Relaxed structures from a DFT study of a Si dangling bond (backed by three Si) near the interface of La-doped HfO2/SiO2 on Si(001)

They can include metastable forms and reference structures, such as a clean host or a free molecule. Learned potentials proposed many of the starting structures, and made any amorphous part.

A periodic cell (H3Hf29La4O128Si122, charge -1), relaxed in r2SCAN:
286
Lattice="10.8885 0 0 0 10.8885 0 -0.2157 0.2866 38.3443" pbc="T T T"
Si 7.355 1.502 0.154
Si 6.436 6.597 0.34
Si 3.549 9.492 0.312
Si 0.763 1.019 0.369
Si 9.277 3.955 0.48
Si 4.299 4.352 0.519
Si 1.642 7.022 0.469
Si 10.029 10.117 0.495
Si 5.523 2.619 1.496
Si 5.324 8.325 1.524
Si 10.876 8.23 1.64
Si 2.431 0.074 1.728
Si 8.024 5.497 1.71
Si 8.274 0.088 1.781
Si 10.814 2.716 1.753
Si 2.772 5.522 1.858
Si 4.015 1.391 2.91
Si 6.745 9.602 2.945
Si 6.726 4.048 3.037
Si 9.456 6.881 2.976
Si 1.303 4.122 3.053
Si 4.09 6.974 3.107
Si 1.281 9.531 3.146
Si 9.467 1.497 3.207
Si 5.36 0.05 4.327
Si 8.092 8.232 4.346
Si 2.699 2.759 4.362
Si 5.404 5.492 4.385
Si 10.807 5.51 4.368
Si 10.825 0.051 4.459
Si 8.055 2.8 4.507
Si 2.666 8.215 4.489
Si 4.013 4.146 5.742
Si 6.776 6.848 5.748
Si 1.336 1.41 5.774
Si 6.681 1.396 5.778
Si 9.465 4.172 5.784
Si 1.279 6.835 5.784
Si 4.039 9.604 5.775
Si 9.435 9.578 5.76
Si 5.347 2.785 7.129
Si 10.831 2.784 7.111
Si 2.645 5.474 7.125
Si 5.395 8.214 7.105
Si 10.812 8.228 7.121
Si 8.078 10.929 7.115
Si 2.682 0.057 7.152
Si 8.122 5.519 7.155
Si 4.007 1.435 8.516
Si 9.45 1.41 8.462
Si 1.295 4.127 8.493
Si 6.736 4.136 8.485
Si 4.02 6.851 8.466
Si 9.475 6.884 8.51
Si 1.299 9.576 8.495
Si 6.74 9.575 8.488
Si -0.053 0.085 9.837
Si 5.4 0.075 9.841
Si 8.071 2.742 9.844
Si -0.045 5.511 9.843
Si 5.375 5.499 9.847
Si 2.623 2.767 9.87
Si 2.663 8.193 9.851
Si 8.1 8.232 9.857
Si 9.47 4.114 11.135
Si 4.003 4.12 11.196
Si 6.745 6.86 11.212
Si 4.041 9.595 11.163
Si 9.459 9.63 11.177
Si 1.277 1.429 11.268
Si 6.706 1.416 11.284
Si 1.322 6.825 11.252
Si 8.107 5.417 12.494
Si -0.066 8.269 12.5
Si 5.396 8.269 12.545
Si 5.268 2.77 12.64
Si 10.773 2.829 12.598
Si 2.678 5.408 12.626
Si 2.711 10.938 12.551
Si 8.136 10.963 12.607
Si 9.491 6.813 13.761
Si 6.704 4.136 13.91
Si 4.059 6.865 13.867
Si 1.308 9.621 13.866
Si 9.431 1.493 14.006
Si 6.773 9.599 13.959
Si 3.91 1.401 14.1
Si 1.3 4.045 14.069
Si 0.319 0.45 15.104
Si 0.235 5.835 15.138
Si 7.945 7.901 15.104
Si 2.49 8.035 15.127
Si 5.642 5.775 15.207
Si 5.623 0.286 15.294
Si 7.775 2.605 15.331
Si 1.989 2.157 15.428
O 1.358 6.945 15.587
O 6.806 6.862 15.678
O 6.701 1.434 15.78
H 5.038 5.208 16.441
O 8.881 8.362 16.374
H -0.081 10.842 16.439
O 3.188 8.561 16.514
O 10.476 5.426 16.579
O 8.223 3.399 16.698
O 5.052 10.467 16.66
O 2.035 2.336 17.105
Si 3.802 9.761 17.388
O 2.644 10.809 17.718
Si 8.912 8.305 17.971
Si 8.149 3.951 18.212
Si 10.525 5.622 18.16
Si 1.919 1.236 18.325
O 7.247 5.293 18.375
O 7.433 7.965 18.521
O 9.433 9.732 18.474
O 0.371 0.812 18.644
O 9.888 7.097 18.578
O 9.63 4.398 18.724
O 1.116 5.589 18.808
O 4.332 9.151 18.799
O 7.528 2.789 19.126
O 5.197 6.683 19.107
Si 6.82 6.616 19.21
Si 10.314 10.67 19.464
O 2.592 1.672 19.729
Si 4.283 7.839 19.77
O 5.737 0.968 19.904
O 2.81 7.21 20.045
Si 2.058 5.766 20.111
O 3.221 4.647 20.158
Si 6.576 2.268 20.314
O 0.337 9.556 20.265
O 9.38 0.567 20.488
O 5.599 3.549 20.706
O 7.295 6.662 20.754
O 2.889 9.87 20.89
O 5.115 8.45 21.045
Hf 4.766 10.585 21.079
O 0.592 3.088 21.261
Si 4.276 4.279 21.334
O 1.067 5.652 21.419
La 9.94 7.399 21.486
Si 1.423 9.767 21.498
O 9.495 4.991 21.583
Hf 2.127 1.937 21.67
O 7.463 2.082 21.665
O 8.48 9.171 21.661
Si 0.049 4.402 21.982
O 4.927 5.55 22.093
O 1.089 0.29 22.246
Hf 8.376 0.267 22.163
O 3.942 0.93 22.342
Hf 6.794 8.285 22.335
O 3.457 3.402 22.409
O 1.095 8.528 22.436
O 6.326 10.393 22.378
La 7.34 4.583 22.512
O 7.836 6.796 23.162
O 9.645 0.545 23.596
O 0.007 4.141 23.567
O 2.654 6.795 23.695
O 10.224 7.414 23.768
O 5.301 8.12 23.843
O 1.967 1.978 23.937
Hf 4.498 6.357 23.933
O 5.794 2.577 24.079
Hf 4.008 1.764 24.218
O 7.578 9.114 24.345
Hf 1.163 7.853 24.447
O 6.213 5.16 24.478
Hf 0.495 0.799 24.577
Hf 8.651 7.475 24.985
O 1.367 9.898 24.952
O 4.186 10.81 25.015
Hf 5.876 9.718 25.276
Hf 10.718 4.288 25.533
O 0.803 6.029 25.454
O 9.001 5.48 25.586
O 10.391 2.158 25.751
Hf 5.996 3.675 25.795
O 4.186 5.843 25.869
O 4.214 2.681 26.182
O 2.257 7.92 26.304
O 9.854 8.467 26.256
O 7.703 2.961 26.405
O 4.81 8.664 26.581
Hf 2.78 9.865 26.574
O 1.902 0.874 26.695
O 6.678 10.886 26.659
O 1.531 3.987 26.81
Hf 2.324 5.926 26.797
O 7.427 7.401 26.824
Hf 9.163 1.979 27.448
O 6.328 5.038 27.365
Hf 5.398 6.856 27.368
O 9.879 4.093 27.542
Hf 8.311 5.461 27.558
O 9.685 10.91 27.74
Hf 3.188 1.981 27.825
O 4.07 10.893 27.946
Hf 9.009 8.798 28.01
O 3.799 5.949 28.304
O 1.081 6.132 28.409
O 1.724 9.562 28.413
Hf 6.148 0.347 28.54
O 9.243 6.82 28.696
O -0.14 2.138 28.81
Hf 0.674 4.054 28.816
O 7.615 1.784 28.949
O 7.417 9.612 29.044
O 5.038 2.126 29.052
O 2.517 3.389 29.156
Hf 0.353 11.055 29.168
O 5.78 7.231 29.304
O 8.039 4.651 29.441
O 10.35 9.161 29.496
O 2.269 0.922 29.572
Hf 1.15 7.732 29.716
O 3.216 8.015 29.811
Hf 3.243 10.035 29.985
Hf 6.707 3.297 30.146
O 5.252 10.217 30.154
Hf 4.13 6.175 30.256
O 5.111 4.436 30.522
O -0.054 4.647 30.655
Hf 6.465 8.634 30.652
O 2.167 5.807 30.841
Hf 9.086 5.896 30.837
O 8.103 7.617 30.904
O -0.17 7.154 31.041
O -0.094 0.534 31.162
La 3.588 2.349 31.159
O 1.508 9.263 31.184
O 6.111 2.008 31.655
O 1.182 2.91 31.736
Si 1.344 4.689 31.806
O 5.11 7.439 31.755
O 7.855 4.273 31.851
O 3.351 10.904 31.866
La 9.765 8.973 32.012
Si 0.053 1.794 32.178
O 9.441 2.346 32.286
O 2.951 4.316 32.528
O 7.246 9.59 32.47
O 9.257 6.535 32.939
Si 8.485 3.388 33.067
Hf 2.297 9.712 33.085
O 0.664 5.238 33.154
Si 6.027 1.965 33.284
Si 4.626 7.439 33.325
O 3.096 7.935 33.353
O 4.815 3.037 33.607
O 0.536 1.331 33.673
O 4.788 5.863 33.749
O 5.77 0.458 33.807
Si 3.965 4.45 33.79
O 7.381 2.56 33.908
Si 10.151 5.607 33.89
O 0.304 9.732 33.855
Si 6.484 9.862 33.893
O 9.335 4.22 34.135
O 5.501 8.566 34.104
O 3.061 10.663 34.633
Si 0.044 11.092 34.769
O 9.415 0.534 35.215
O 3.225 4.441 35.188
O 7.407 9.886 35.23
O 10.51 6.196 35.337
Si 2.617 0.407 36.041
O 2.757 2.021 36.005
O 0.998 10.995 36.061
Si 2.482 3.571 36.331
O 0.941 4.07 36.323
Si 8.266 10.828 36.25
Si 0.094 5.415 36.68
O 7.262 0.991 37.014
O 3.488 10.62 37.235
H 6.859 7.403 37.446
O 9.088 9.991 37.365
O 9.681 5.001 37.518
O 0.975 6.483 37.486
O 3.172 3.951 37.715
O 8.027 3.124 38.209
O 5.104 5.751 38.203
O 2.426 8.473 38.24

A periodic cell (H3Hf29La4O128Si122, charge +1), relaxed in r2SCAN:
286
Lattice="10.8885 0 0 0 10.8885 0 -0.2157 0.2866 38.3443" pbc="T T T"
Si 7.33 1.476 0.129
Si 6.458 6.61 0.295
Si 3.56 9.429 0.268
Si 9.21 3.979 0.394
Si 4.322 4.37 0.489
Si 1.658 6.966 0.454
Si 9.862 9.903 0.479
Si 0.598 0.788 0.791
Si 5.528 2.608 1.455
Si 5.338 8.312 1.506
Si -0.01 8.138 1.643
Si 10.829 2.833 1.666
Si 8.016 5.495 1.689
Si 8.238 0.059 1.773
Si 2.534 10.893 1.784
Si 2.827 5.527 1.862
Si 4.067 1.405 2.925
Si 6.742 4.025 3.003
Si 1.369 4.121 3.045
Si 9.454 6.829 2.989
Si 6.742 9.568 2.956
Si 9.546 1.428 3.148
Si 4.135 6.969 3.106
Si 1.247 9.48 3.155
Si 5.39 0.038 4.337
Si 8.107 8.203 4.349
Si 2.723 2.739 4.371
Si 8.127 2.795 4.445
Si 5.44 5.47 4.378
Si 10.836 5.482 4.366
Si 2.708 8.211 4.48
Si 10.855 10.912 4.49
Si 6.75 1.385 5.743
Si 4.044 4.138 5.735
Si 1.368 1.394 5.787
Si 9.502 4.148 5.777
Si 1.308 6.826 5.766
Si 6.798 6.824 5.753
Si 4.064 9.602 5.781
Si 9.445 9.551 5.767
Si -0.03 2.767 7.115
Si 5.4 2.775 7.103
Si 2.676 5.469 7.116
Si 5.417 8.197 7.103
Si 10.84 8.209 7.116
Si 8.104 10.915 7.116
Si 8.149 5.497 7.15
Si 2.712 10.932 7.163
Si 4.054 1.425 8.503
Si 9.475 1.395 8.464
Si 1.321 4.122 8.485
Si 6.766 4.12 8.484
Si 4.045 6.839 8.468
Si 9.505 6.863 8.504
Si 1.326 9.557 8.495
Si 6.761 9.562 8.483
Si 8.096 2.727 9.846
Si -0.018 5.497 9.843
Si 5.402 5.485 9.844
Si 8.126 8.218 9.845
Si 5.428 10.949 9.841
Si -0.027 10.957 9.833
Si 2.663 2.762 9.852
Si 2.687 8.178 9.855
Si 9.493 4.101 11.133
Si 4.029 4.11 11.194
Si 6.772 6.849 11.204
Si 4.064 9.584 11.161
Si 9.481 9.617 11.17
Si 1.309 1.422 11.25
Si 6.73 1.403 11.285
Si 1.345 6.811 11.253
Si 8.129 5.407 12.489
Si -0.047 8.255 12.494
Si 5.422 8.257 12.539
Si 2.735 10.932 12.543
Si 5.289 2.755 12.638
Si 10.801 2.816 12.59
Si 2.7 5.394 12.626
Si 8.16 10.95 12.606
Si 9.51 6.801 13.758
Si 1.325 9.616 13.85
Si 6.723 4.126 13.902
Si 4.08 6.856 13.859
Si 9.454 1.484 14.002
Si 6.794 9.587 13.954
Si 3.926 1.392 14.1
Si 1.319 4.032 14.068
Si 0.336 0.435 15.1
Si 0.252 5.824 15.142
Si 7.964 7.89 15.105
Si 2.509 8.034 15.114
Si 5.657 5.762 15.204
Si 5.641 0.274 15.293
Si 7.795 2.602 15.333
Si 2.001 2.146 15.433
O 1.379 6.938 15.553
O 6.821 6.849 15.656
O 6.723 1.423 15.754
H 5.049 5.191 16.431
O 8.9 8.352 16.364
H -0.072 10.813 16.426
O 3.201 8.572 16.487
O 10.496 5.422 16.575
O 5.07 10.455 16.648
O 8.228 3.405 16.687
O 2.038 2.337 17.094
Si 3.812 9.762 17.386
O 2.66 10.823 17.688
Si 8.917 8.3 17.97
Si 8.145 3.952 18.213
Si 10.531 5.615 18.165
Si 1.923 1.233 18.325
O 7.249 5.297 18.363
O 7.433 7.96 18.497
O 9.439 9.73 18.456
O 0.375 0.801 18.617
O 9.891 7.09 18.567
O 9.632 4.388 18.712
O 1.122 5.583 18.805
O 4.328 9.14 18.785
O 7.512 2.783 19.105
O 5.199 6.683 19.102
Si 6.821 6.618 19.208
Si 10.315 10.668 19.454
O 2.588 1.673 19.724
Si 4.284 7.837 19.771
O 5.728 0.969 19.906
O 2.811 7.209 20.044
Si 2.057 5.766 20.117
O 3.216 4.645 20.166
Si 6.568 2.273 20.308
O 0.337 9.557 20.256
O 9.378 0.571 20.469
O 5.598 3.557 20.702
O 7.3 6.67 20.747
O 2.889 9.873 20.878
O 5.118 8.458 21.038
Hf 4.763 10.591 21.092
O 0.586 3.094 21.254
Si 4.277 4.282 21.339
O 1.058 5.658 21.417
La 9.936 7.406 21.493
Si 1.424 9.771 21.49
O 9.486 4.997 21.57
Hf 2.12 1.947 21.671
O 7.463 2.091 21.653
O 8.47 9.178 21.656
Si 0.038 4.406 21.975
Hf 8.37 0.276 22.149
O 4.928 5.557 22.093
O 1.085 0.296 22.235
O 3.929 0.932 22.349
Hf 6.79 8.29 22.338
O 3.463 3.403 22.417
O 1.096 8.535 22.433
O 6.321 10.401 22.394
La 7.34 4.585 22.52
O 7.827 6.799 23.165
O 9.634 0.555 23.583
O -0.012 4.144 23.56
O 2.645 6.798 23.697
O 10.215 7.437 23.773
O 5.287 8.132 23.839
O 1.95 1.987 23.935
Hf 4.49 6.366 23.931
O 5.793 2.567 24.097
Hf 3.994 1.776 24.217
Hf 1.159 7.865 24.443
O 7.566 9.114 24.355
O 6.197 5.16 24.487
Hf 0.476 0.807 24.567
Hf 8.642 7.481 24.989
O 1.35 9.911 24.955
O 4.152 10.821 25.023
Hf 5.859 9.739 25.26
O 0.794 6.035 25.449
Hf 10.711 4.294 25.526
O 8.993 5.481 25.577
O 10.373 2.161 25.752
Hf 5.98 3.678 25.801
O 4.174 5.866 25.873
O 4.191 2.692 26.186
O 2.243 7.937 26.308
O 9.841 8.464 26.275
O 7.7 3.013 26.443
O 4.809 8.686 26.582
Hf 2.765 9.881 26.571
O 6.651 10.925 26.64
O 1.875 0.882 26.717
O 1.528 3.993 26.816
Hf 2.31 5.941 26.791
O 7.417 7.386 26.829
O 6.293 5.042 27.381
Hf 5.384 6.87 27.36
Hf 9.158 1.988 27.452
O 9.878 4.101 27.537
Hf 8.281 5.442 27.536
Hf 3.162 1.998 27.819
O 9.672 10.914 27.758
Hf 9 8.792 28.02
O 4.046 10.906 27.96
O 3.774 5.979 28.307
O 1.058 6.15 28.406
O 1.707 9.571 28.438
Hf 6.134 0.357 28.525
O 9.207 6.802 28.714
O -0.159 2.148 28.827
Hf 0.658 4.069 28.806
O 7.599 1.778 28.955
O 7.385 9.605 29.019
O 5.027 2.142 29.055
O 2.501 3.401 29.167
Hf 0.333 11.065 29.183
O 5.76 7.234 29.309
O 8.03 4.633 29.43
O 10.33 9.171 29.519
O 2.25 0.935 29.593
Hf 1.144 7.735 29.716
O 3.202 8.039 29.849
Hf 3.239 10.054 29.98
Hf 6.686 3.298 30.128
O 5.24 10.239 30.159
Hf 4.117 6.181 30.251
O 5.095 4.446 30.524
Hf 6.444 8.642 30.629
O -0.068 4.65 30.659
O 2.143 5.834 30.832
Hf 9.063 5.913 30.794
O 8.086 7.64 30.921
O 10.697 7.153 31.031
La 3.575 2.364 31.141
O -0.084 0.549 31.208
O 1.465 9.251 31.234
O 6.092 2.035 31.669
O 1.18 2.93 31.768
Si 1.325 4.709 31.787
O 5.092 7.447 31.767
O 7.846 4.308 31.852
O 3.339 10.899 31.887
La 9.758 8.968 32.016
Si 0.046 1.823 32.204
O 9.433 2.373 32.312
O 7.218 9.628 32.447
O 2.957 4.356 32.505
O 9.256 6.595 32.955
Si 8.471 3.427 33.066
O 0.662 5.255 33.149
Hf 2.261 9.719 33.071
Si 6.015 2.003 33.291
Si 4.606 7.463 33.327
O 3.075 7.959 33.389
O 4.803 3.068 33.647
O 0.512 1.397 33.732
O 5.755 0.496 33.834
Si 3.952 4.482 33.771
O 4.768 5.896 33.796
O 7.37 2.597 33.919
Si 10.147 5.639 33.862
Si 6.451 9.891 33.852
O 0.295 9.785 33.955
O 9.317 4.266 34.142
O 5.473 8.603 34.106
O 2.991 10.713 34.658
Si 0.045 0.268 34.821
O 3.154 4.453 35.155
O 7.404 9.89 35.185
O 9.416 0.592 35.307
O 10.55 6.207 35.323
Si 2.605 0.444 36.058
O 2.796 2.045 36.167
Si 8.232 10.812 36.21
O 0.961 11.153 36.188
Si 2.472 3.608 36.323
O 0.897 4.007 36.377
Si 0.072 5.39 36.64
O 7.228 0.939 37.032
O 9.024 9.907 37.326
O 3.468 10.62 37.258
H 6.892 7.422 37.413
O 9.62 5.013 37.453
O 0.952 6.41 37.517
O 3.125 4.055 37.714
O 8.011 3.092 38.184
O 5.141 5.752 38.178
O 2.414 8.436 38.215

A periodic cell (H3Hf29La4O128Si122, net moment 1 μB), relaxed in r2SCAN:
286
Lattice="10.8885 0 0 0 10.8885 0 -0.2157 0.2866 38.3443" pbc="T T T"
Si 7.336 1.494 0.143
Si 6.454 6.603 0.323
Si 3.567 9.455 0.284
Si 9.241 3.969 0.438
Si 4.309 4.369 0.508
Si 1.648 6.998 0.462
Si 9.93 10.005 0.493
Si 0.68 0.879 0.59
Si 5.522 2.621 1.478
Si 5.335 8.316 1.513
Si 10.877 8.188 1.647
Si 10.801 2.772 1.724
Si 8.021 5.495 1.706
Si 2.507 0.021 1.757
Si 8.248 0.085 1.783
Si 2.795 5.529 1.862
Si 4.038 1.406 2.921
Si 6.726 4.044 3.026
Si 1.329 4.125 3.047
Si 9.451 6.861 2.987
Si 6.738 9.59 2.952
Si 4.104 6.981 3.107
Si 9.485 1.483 3.188
Si 1.262 9.517 3.151
Si 5.369 0.049 4.336
Si 2.704 2.755 4.368
Si 5.412 5.491 4.383
Si 10.816 5.499 4.369
Si 8.093 8.224 4.35
Si 10.83 0.051 4.471
Si 8.075 2.803 4.488
Si 2.677 8.221 4.488
Si 4.021 4.148 5.74
Si 1.344 1.408 5.781
Si 6.703 1.397 5.769
Si 9.474 4.167 5.784
Si 1.288 6.834 5.776
Si 6.781 6.843 5.753
Si 4.044 9.608 5.78
Si 9.436 9.572 5.762
Si 5.362 2.786 7.122
Si 10.837 2.782 7.114
Si 2.654 5.476 7.122
Si 5.399 8.211 7.107
Si 10.819 8.224 7.118
Si 8.085 10.927 7.117
Si 2.69 0.057 7.159
Si 8.129 5.516 7.156
Si 4.02 1.436 8.514
Si 9.455 1.409 8.465
Si 1.3 4.13 8.491
Si 6.743 4.135 8.486
Si 4.025 6.85 8.469
Si 9.482 6.882 8.509
Si 1.305 9.572 8.496
Si 6.744 9.575 8.488
Si -0.047 0.083 9.835
Si 5.407 0.074 9.842
Si 8.075 2.741 9.846
Si -0.04 5.511 9.844
Si 5.381 5.498 9.848
Si 2.633 2.771 9.865
Si 2.668 8.192 9.854
Si 8.105 8.232 9.854
Si 9.474 4.114 11.135
Si 4.009 4.121 11.197
Si 6.751 6.861 11.21
Si 4.045 9.595 11.164
Si 9.462 9.63 11.175
Si 1.285 1.431 11.261
Si 6.711 1.416 11.286
Si 1.326 6.824 11.253
Si 8.11 5.418 12.493
Si -0.064 8.268 12.498
Si 5.401 8.269 12.543
Si 2.715 10.941 12.549
Si 5.271 2.769 12.64
Si 10.778 2.829 12.595
Si 2.681 5.407 12.627
Si 8.141 10.963 12.608
Si 9.493 6.813 13.76
Si 6.706 4.137 13.908
Si 4.062 6.866 13.864
Si 1.31 9.624 13.86
Si 9.435 1.495 14.005
Si 6.777 9.599 13.958
Si 3.91 1.402 14.101
Si 1.302 4.044 14.069
Si 0.319 0.448 15.103
Si 0.236 5.835 15.141
Si 7.947 7.901 15.105
Si 2.492 8.04 15.122
Si 5.642 5.774 15.207
Si 5.625 0.285 15.294
Si 7.777 2.609 15.332
Si 1.987 2.157 15.431
O 1.361 6.946 15.572
O 6.806 6.861 15.668
O 6.705 1.434 15.768
H 5.036 5.205 16.437
O 8.884 8.362 16.37
H -0.084 10.835 16.434
O 3.188 8.571 16.502
O 10.479 5.429 16.578
O 8.219 3.406 16.693
O 5.055 10.465 16.655
O 2.03 2.341 17.101
Si 3.801 9.766 17.387
O 2.645 10.82 17.703
Si 8.908 8.307 17.971
Si 8.141 3.956 18.213
Si 10.522 5.623 18.162
Si 1.914 1.239 18.325
O 7.242 5.299 18.37
O 7.426 7.966 18.51
O 9.429 9.736 18.466
O 0.367 0.811 18.632
O 9.883 7.098 18.574
O 9.625 4.398 18.719
O 1.113 5.591 18.807
O 4.323 9.151 18.793
O 7.515 2.79 19.117
O 5.191 6.687 19.105
Si 6.814 6.621 19.209
Si 10.308 10.673 19.46
O 2.584 1.677 19.727
Si 4.277 7.842 19.77
O 5.727 0.971 19.905
O 2.804 7.213 20.045
Si 2.052 5.77 20.114
O 3.212 4.65 20.162
Si 6.566 2.274 20.312
O 0.331 9.561 20.261
O 9.373 0.573 20.479
O 5.591 3.555 20.704
O 7.291 6.67 20.751
O 2.883 9.876 20.885
O 5.11 8.457 21.042
Hf 4.758 10.591 21.086
O 0.583 3.094 21.257
Si 4.27 4.283 21.336
O 1.056 5.658 21.418
La 9.931 7.406 21.49
Si 1.417 9.772 21.495
O 9.483 4.997 21.576
Hf 2.117 1.945 21.671
O 7.456 2.09 21.66
O 8.468 9.178 21.659
Si 0.037 4.407 21.978
O 4.923 5.556 22.094
O 1.08 0.296 22.243
Hf 8.367 0.275 22.157
O 3.931 0.936 22.345
Hf 6.786 8.29 22.336
O 3.453 3.406 22.413
O 1.09 8.534 22.434
O 6.316 10.4 22.389
La 7.334 4.587 22.517
O 7.827 6.801 23.163
O 9.633 0.553 23.59
O -0.01 4.144 23.563
O 2.644 6.799 23.696
O 10.214 7.429 23.771
O 5.288 8.129 23.84
O 1.953 1.986 23.937
Hf 4.489 6.364 23.932
O 5.788 2.578 24.087
Hf 3.995 1.775 24.216
Hf 1.156 7.862 24.444
O 7.566 9.116 24.351
O 6.201 5.165 24.484
Hf 0.48 0.805 24.571
Hf 8.641 7.48 24.987
O 1.352 9.906 24.953
O 4.162 10.819 25.018
Hf 5.861 9.732 25.266
Hf 10.709 4.293 25.528
O 0.793 6.034 25.451
O 8.992 5.483 25.581
O 10.376 2.161 25.751
Hf 5.982 3.68 25.798
O 4.175 5.856 25.871
O 4.197 2.689 26.184
O 2.245 7.931 26.305
O 9.842 8.467 26.266
O 7.696 2.992 26.425
O 4.805 8.678 26.58
Hf 2.767 9.876 26.571
O 6.658 10.91 26.648
O 1.883 0.88 26.705
O 1.525 3.992 26.812
Hf 2.311 5.936 26.793
O 7.418 7.395 26.828
Hf 9.155 1.986 27.449
O 6.305 5.042 27.375
Hf 5.386 6.865 27.364
O 9.873 4.099 27.538
Hf 8.291 5.453 27.547
O 9.673 10.914 27.749
Hf 3.169 1.992 27.821
Hf 8.999 8.796 28.016
O 4.052 10.901 27.953
O 3.781 5.967 28.305
O 1.063 6.143 28.406
O 1.709 9.569 28.424
Hf 6.136 0.354 28.531
O 9.219 6.812 28.707
O -0.155 2.145 28.818
Hf 0.66 4.064 28.809
O 7.601 1.783 28.951
O 7.395 9.61 29.03
O 5.026 2.135 29.053
O 2.503 3.397 29.16
Hf 0.337 11.062 29.175
O 5.764 7.235 29.307
O 8.031 4.643 29.435
O 10.335 9.167 29.508
O 2.253 0.931 29.581
Hf 1.142 7.735 29.715
O 3.204 8.03 29.829
Hf 3.236 10.047 29.98
Hf 6.691 3.299 30.136
O 5.241 10.23 30.155
Hf 4.118 6.18 30.253
O 5.098 4.444 30.52
Hf 6.449 8.64 30.641
O -0.066 4.651 30.656
O 2.149 5.825 30.834
Hf 9.069 5.907 30.814
O 8.09 7.632 30.913
O 10.703 7.156 31.036
La 3.576 2.358 31.147
O -0.095 0.543 31.185
O 1.482 9.261 31.207
O 6.095 2.024 31.661
O 1.175 2.921 31.751
Si 1.329 4.701 31.793
O 5.095 7.444 31.761
O 7.842 4.296 31.851
O 3.341 10.904 31.873
La 9.757 8.972 32.015
Si 0.041 1.812 32.189
O 9.429 2.364 32.291
O 2.951 4.34 32.51
O 7.227 9.61 32.46
O 9.254 6.565 32.946
Si 8.471 3.411 33.063
O 0.66 5.248 33.15
Hf 2.273 9.718 33.074
Si 6.015 1.987 33.286
Si 4.609 7.453 33.326
O 3.079 7.95 33.37
O 4.803 3.055 33.628
O 0.511 1.371 33.702
O 5.756 0.48 33.82
Si 3.951 4.468 33.777
O 4.77 5.882 33.775
O 7.37 2.581 33.911
Si 10.146 5.623 33.875
O 0.296 9.763 33.905
Si 6.461 9.879 33.873
O 9.323 4.243 34.135
O 5.48 8.587 34.105
O 3.019 10.7 34.636
Si 0.038 11.128 34.795
O 3.174 4.446 35.163
O 7.397 9.89 35.209
O 9.409 0.561 35.266
O 10.53 6.198 35.329
Si 2.609 0.426 36.045
O 2.769 2.035 36.108
O 0.974 11.086 36.124
Si 8.239 10.82 36.234
Si 2.473 3.596 36.33
O 0.911 4.034 36.366
Si 0.077 5.405 36.664
O 7.238 0.969 37.025
O 3.476 10.615 37.237
H 6.884 7.411 37.436
O 9.041 9.946 37.351
O 9.641 5.014 37.485
O 0.958 6.451 37.502
O 3.149 4.016 37.713
O 8.015 3.111 38.195
O 5.124 5.756 38.193
O 2.42 8.455 38.226
